Relaxed structures: P4/nmm LaOBr(001) on C2/c Ba2ZnO3(001)

4 cells of LaOBr(001) on 2 of Ba2ZnO3(001), with [110] along [100]; the film is strained by −1.0% and −3.3% in the plane and +3.7% along its normal. The learned potential PET-MAD placed the film on the substrate, for up to three pairs of terminations. DFT then relaxed up to 6 Å on each side of the interface, with the rest of the substrate held and the rest of the film rigid, and the same atoms of each slab alone.

The interface (24 Ba, 24 Br, 24 La, 60 O and 12 Zn atoms), relaxed in r2SCAN+rVV10:
144
Lattice="5.8028 0 0 0 11.3282 0 0 0 56" pbc="T T F"
O 0.705 4.355 7.431
O 3.606 10.02 7.431
Ba 3.178 4.28 7.746
Ba 0.277 9.944 7.746
O 2.915 1.947 8.594
O 0.014 7.611 8.594
Zn 3.253 0.021 8.764
Ba 0.329 2.322 8.805
Zn 0.351 5.685 8.764
Ba 3.23 7.986 8.805
O 4.865 4.572 9.923
O 2.006 5.615 9.889
O 1.963 10.236 9.923
O 4.907 11.279 9.889
Zn 3.605 5.649 11.008
Zn 0.703 11.313 11.008
Ba 3.586 2.306 11.193
Ba 0.684 7.97 11.193
O 0.956 1.919 11.406
O 3.857 7.583 11.406
Ba 0.692 4.479 12.115
Ba 3.593 10.143 12.115
O 3.439 4.546 12.65
O 0.537 10.21 12.65
O 3.748 1.118 13.512
O 0.846 6.782 13.512
Ba 0.7 1.177 14.024
Ba 3.602 6.841 14.024
O 0.402 3.725 14.747
O 3.303 9.389 14.747
Ba 3.605 3.339 14.995
Ba 0.704 9.003 14.995
Zn 0.693 5.641 15.128
Zn 3.594 11.305 15.128
O 2.332 1.077 16.214
O 2.332 5.631 16.214
O 5.234 6.741 16.214
O 5.234 11.295 16.214
Zn 3.972 5.641 17.301
Zn 1.07 11.305 17.301
Ba 1.06 3.339 17.434
Ba 3.961 9.003 17.434
O 4.263 3.725 17.682
O 1.361 9.389 17.682
Ba 3.964 1.177 18.404
Ba 1.063 6.841 18.404
O 0.917 1.118 18.917
O 3.818 6.782 18.917
O 1.226 4.546 19.779
O 4.127 10.21 19.779
Ba 3.976 4.492 20.314
Ba 1.076 10.158 20.31
O 3.712 1.932 21.024
O 0.805 7.602 21.024
Ba 1.078 2.307 21.233
Ba 3.98 7.969 21.237
Zn 1.063 5.667 21.407
Zn 3.966 11.325 21.408
O 5.614 4.58 22.497
O 2.67 5.663 22.523
O 2.71 10.241 22.504
O 5.578 11.287 22.518
Ba 4.336 2.29 23.639
Ba 1.42 7.992 23.624
Zn 1.419 0.045 23.673
Zn 4.317 5.695 23.67
O 1.753 1.968 23.81
O 4.651 7.62 23.826
Ba 1.464 4.302 24.613
Ba 4.366 9.967 24.625
O 4.004 4.331 24.979
O 1.073 10.057 25.017
Br 2.934 0.08 27.523
Br 5.799 2.851 27.521
Br 2.731 5.794 27.565
Br 5.668 8.478 27.581
La 5.751 0.041 29.133
La 2.846 2.885 29.137
La 5.723 5.721 29.165
La 2.825 8.542 29.171
O 1.404 1.464 30.366
O 4.305 1.467 30.369
O 1.383 4.293 30.379
O 4.28 4.293 30.373
O 1.365 7.131 30.411
O 4.266 7.126 30.407
O 1.386 9.966 30.378
O 4.291 9.966 30.384
La 2.846 0.055 31.609
La 5.744 2.876 31.606
La 2.824 5.708 31.627
La 5.729 8.55 31.628
Br 5.736 0.049 33.16
Br 2.835 2.881 33.16
Br 5.736 5.713 33.16
Br 2.835 8.545 33.16
Br 2.835 0.049 35.295
Br 5.737 2.881 35.295
Br 2.835 5.713 35.295
Br 5.737 8.545 35.295
La 5.735 0.049 36.832
La 2.834 2.881 36.832
La 5.735 5.713 36.832
La 2.834 8.546 36.832
O 1.382 1.465 38.064
O 4.285 1.466 38.065
O 1.384 4.298 38.065
O 4.283 4.297 38.064
O 1.382 7.129 38.064
O 4.285 7.13 38.065
O 1.384 9.962 38.065
O 4.283 9.961 38.064
La 2.835 0.051 39.297
La 5.736 2.883 39.297
La 2.835 5.715 39.297
La 5.736 8.547 39.297
Br 5.736 0.049 40.834
Br 2.835 2.881 40.834
Br 5.736 5.713 40.834
Br 2.835 8.545 40.834
Br 2.835 0.049 42.969
Br 5.737 2.881 42.969
Br 2.835 5.713 42.969
Br 5.737 8.545 42.969
La 5.737 0.051 44.502
La 2.836 2.883 44.502
La 5.737 5.715 44.502
La 2.836 8.547 44.502
O 1.388 1.468 45.74
O 4.29 1.466 45.743
O 1.388 4.298 45.743
O 4.289 4.3 45.74
O 1.388 7.132 45.74
O 4.29 7.13 45.743
O 1.388 9.962 45.743
O 4.289 9.964 45.74
La 2.838 0.053 46.975
La 5.739 2.885 46.975
La 2.838 5.717 46.975
La 5.739 8.549 46.975
Br 5.737 0.049 48.6
Br 2.835 2.881 48.6
Br 5.737 5.713 48.6
Br 2.835 8.545 48.6

The strained slab of P4/nmm LaOBr(001) alone (24 Br, 24 La and 24 O atoms), relaxed in r2SCAN+rVV10:
72
Lattice="5.8028 0 0 0 11.3282 0 0 0 34.56" pbc="T T F"
Br 2.835 0.042 6.745
Br 5.737 2.873 6.745
Br 2.835 5.705 6.745
Br 5.736 8.537 6.746
La 5.737 0.043 8.367
La 2.835 2.874 8.368
La 5.736 5.706 8.368
La 2.835 8.538 8.367
O 1.385 1.457 9.6
O 4.286 1.457 9.6
O 1.384 4.289 9.601
O 4.286 4.289 9.6
O 1.385 7.121 9.6
O 4.286 7.121 9.6
O 1.384 9.953 9.6
O 4.286 9.953 9.6
La 2.835 0.041 10.832
La 5.736 2.873 10.833
La 2.835 5.706 10.833
La 5.736 8.537 10.832
Br 5.736 0.04 12.377
Br 2.835 2.872 12.377
Br 5.736 5.704 12.377
Br 2.835 8.536 12.377
Br 2.835 0.04 14.512
Br 5.736 2.872 14.512
Br 2.835 5.704 14.512
Br 5.736 8.537 14.512
La 5.735 0.041 16.049
La 2.834 2.873 16.049
La 5.735 5.705 16.049
La 2.834 8.537 16.049
O 1.382 1.457 17.281
O 4.285 1.457 17.282
O 1.383 4.289 17.282
O 4.283 4.289 17.281
O 1.382 7.121 17.281
O 4.285 7.121 17.282
O 1.383 9.954 17.282
O 4.283 9.953 17.281
La 2.835 0.043 18.514
La 5.736 2.875 18.514
La 2.835 5.707 18.514
La 5.736 8.539 18.514
Br 5.736 0.04 20.051
Br 2.835 2.872 20.051
Br 5.736 5.704 20.051
Br 2.835 8.536 20.051
Br 2.835 0.04 22.186
Br 5.736 2.872 22.186
Br 2.835 5.704 22.186
Br 5.736 8.537 22.186
La 5.737 0.043 23.719
La 2.836 2.875 23.719
La 5.737 5.707 23.719
La 2.836 8.539 23.719
O 1.387 1.459 24.957
O 4.29 1.457 24.96
O 1.388 4.289 24.96
O 4.289 4.291 24.957
O 1.387 7.123 24.957
O 4.29 7.121 24.96
O 1.388 9.953 24.96
O 4.289 9.955 24.957
La 2.838 0.044 26.192
La 5.739 2.876 26.192
La 2.838 5.708 26.192
La 5.739 8.54 26.192
Br 5.737 0.04 27.817
Br 2.835 2.872 27.817
Br 5.737 5.704 27.817
Br 2.835 8.537 27.817
